Relaxed crystal structures

Ni5Ge3 (I4/mmm), relaxed in r2SCAN:
{"group": "I4/mmm", "cell": {"a": 3.838, "c": 12.785}, "sites": [["Ge", "2a", 0, 0, 0], ["Ni", "2b", 0, 0, 0.5], ["Ni", "8g", 0, 0.5, 0.1276], ["Ge", "4e", 0, 0, 0.259]]}

Ni5Ge2 (Cmmm), relaxed in r2SCAN:
{"group": "Cmmm", "cell": {"a": 3.52, "b": 25.278, "c": 3.539}, "sites": [["Ni", "2b", 0.5, 0, 0], ["Ni", "2d", 0, 0, 0.5], ["Ge", "4i", 0, 0.0694, 0], ["Ni", "4j", 0, 0.4297, 0.5], ["Ni", "4i", 0, 0.3604, 0], ["Ni", "4j", 0, 0.1406, 0.5], ["Ge", "4i", 0, 0.2061, 0], ["Ni", "4j", 0, 0.286, 0.5]]}

Ni7Ge3 (Cmmm), relaxed in r2SCAN:
{"group": "Cmmm", "cell": {"a": 3.52, "b": 18.213, "c": 3.536}, "sites": [["Ge", "2a", 0, 0, 0], ["Ni", "2c", 0.5, 0, 0.5], ["Ni", "4i", 0, 0.4034, 0], ["Ni", "4j", 0, 0.0978, 0.5], ["Ge", "4i", 0, 0.1891, 0], ["Ni", "4j", 0, 0.3, 0.5]]}

Ni7Ge3 (C2/m), relaxed in r2SCAN:
{"group": "C2/m", "cell": {"a": 18.41, "b": 3.476, "c": 3.598, "beta": 94.35}, "sites": [["Ge", "2a", 0, 0, 0], ["Ni", "2d", 0, 0.5, 0.5], ["Ni", "4i", 0.5958, 0, 0.0411], ["Ni", "4i", 0.0974, 0, 0.5439], ["Ge", "4i", 0.1865, 0, 0.083], ["Ni", "4i", 0.6983, 0, 0.5882]]}

Ni7Ge3 (C2/c), relaxed in r2SCAN:
{"group": "C2/c", "cell": {"a": 5.003, "b": 5.003, "c": 18.404, "beta": 94.85}, "sites": [["Ge", "4e", 0, 0.8242, 0.25], ["Ni", "4e", 0, 0.3272, 0.25], ["Ni", "8f", 0.7787, 0.0762, 0.3462], ["Ni", "8f", 0.7771, 0.5754, 0.347], ["Ge", "8f", 0.0538, 0.823, 0.4364], ["Ni", "8f", 0.0569, 0.3228, 0.4484]]}

Ni2Ge (P21/m), relaxed in r2SCAN:
{"group": "P2_1/m", "cell": {"a": 3.558, "b": 3.453, "c": 5.884, "beta": 96.21}, "sites": [["Ni", "2e", 0.7514, 0.25, -0.0035], ["Ni", "2e", 0.3187, 0.25, 0.3451], ["Ge", "2e", 0.2022, 0.25, 0.7261]]}

Ni2Ge (C2/m), relaxed in r2SCAN:
{"group": "C2/m", "cell": {"a": 11.421, "b": 3.437, "c": 3.638, "beta": 97.45}, "sites": [["Ni", "2b", 0, 0.5, 0], ["Ni", "2c", 0, 0, 0.5], ["Ge", "4i", 0.1478, 0, 0.0666], ["Ni", "4i", 0.6649, 0, 0.5806]]}

Ni2Ge (P21/m), relaxed in PBEsol:
{"group": "P2_1/m", "cell": {"a": 3.557, "b": 3.44, "c": 5.829, "beta": 98.5}, "sites": [["Ni", "2e", 0.7505, 0.25, -0.0035], ["Ni", "2e", 0.3378, 0.25, 0.3437], ["Ge", "2e", 0.1814, 0.25, 0.7197]]}

Ni2Ge (C2/c), relaxed in r2SCAN:
{"group": "C2/c", "cell": {"a": 4.949, "b": 4.95, "c": 11.812, "beta": 92.68}, "sites": [["Ni", "4e", 0, 0.7828, 0.25], ["Ni", "4e", 0, 0.2819, 0.25], ["Ge", "8f", 0.2656, 0.5323, 0.385], ["Ni", "8f", 0.2737, 0.0333, 0.4229]]}

Ni2Ge (P4/nmm), relaxed in r2SCAN:
{"group": "P4/nmm", "origin": 2, "cell": {"a": 3.491, "c": 5.956}, "sites": [["Ni", "2a", 0.75, 0.25, 0], ["Ni", "2c", 0.25, 0.25, 0.3485], ["Ge", "2c", 0.25, 0.25, 0.7338]]}
